Relaxed point defects in HfGe (Pnma)

Each is one defect in a periodic cell, named by the atoms that it adds and removes. Nearby atoms may have rearranged, and its site needn't be the most stable one. Unless it was free, the lattice is the bulk crystal's, which may come from another functional.

Th in place of one Hf atom (Ge24Hf23Th), relaxed in r2SCAN:
48
Lattice="6.9618 -3.9141 -5.3295 6.9618 -3.9141 5.3295 6.9618 -15.6564 0" pbc="T T T"
Hf 8.2 -6.858 -4.598
Ge 10.081 -12.705 -4.512
Ge 13.506 -16.532 -3.467
Hf 11.66 -14.609 -3.395
Hf 11.675 -10.765 -3.381
Ge 6.559 -4.972 -3.444
Hf 4.712 -2.929 -3.374
Hf 9.216 -12.703 -1.968
Hf 16.164 -20.583 -1.932
Hf 9.208 -8.816 -1.942
Ge 14.25 -18.607 -1.767
Ge 14.258 -14.655 -1.828
Ge 7.296 -10.764 -1.834
Ge 7.298 -6.878 -1.81
Ge 17.722 -18.588 -0.855
Ge 10.827 -14.665 -0.867
Ge 10.789 -10.756 -0.835
Ge 10.792 -6.861 -0.839
Ge 3.836 -2.956 -0.832
Hf 12.692 -16.635 -0.718
Hf 12.707 -12.698 -0.714
Hf 5.712 -8.816 -0.71
Hf 12.679 -8.831 -0.718
Hf 5.714 -4.918 -0.694
Hf 15.16 -18.593 0.715
Th 8.184 -14.678 0.708
Hf 15.147 -14.668 0.719
Hf 8.201 -10.743 0.719
Hf 8.228 -6.851 0.719
Ge 17.081 -20.528 0.834
Ge 10.186 -16.721 0.845
Ge 10.174 -12.642 0.826
Ge 10.122 -8.803 0.838
Ge 3.132 -4.908 0.836
Ge 13.573 -16.634 1.812
Ge 13.584 -12.721 1.844
Ge 6.633 -8.779 1.831
Ge 6.639 -4.924 1.816
Hf 11.691 -14.67 1.938
Hf 4.737 -2.99 1.941
Hf 11.672 -10.77 1.982
Hf 16.192 -20.56 3.373
Ge 14.215 -18.595 3.362
Hf 9.189 -12.702 3.385
Hf 9.212 -8.81 3.385
Ge 7.319 -6.849 3.501
Ge 10.769 -10.773 4.512
Hf 12.659 -16.617 4.594
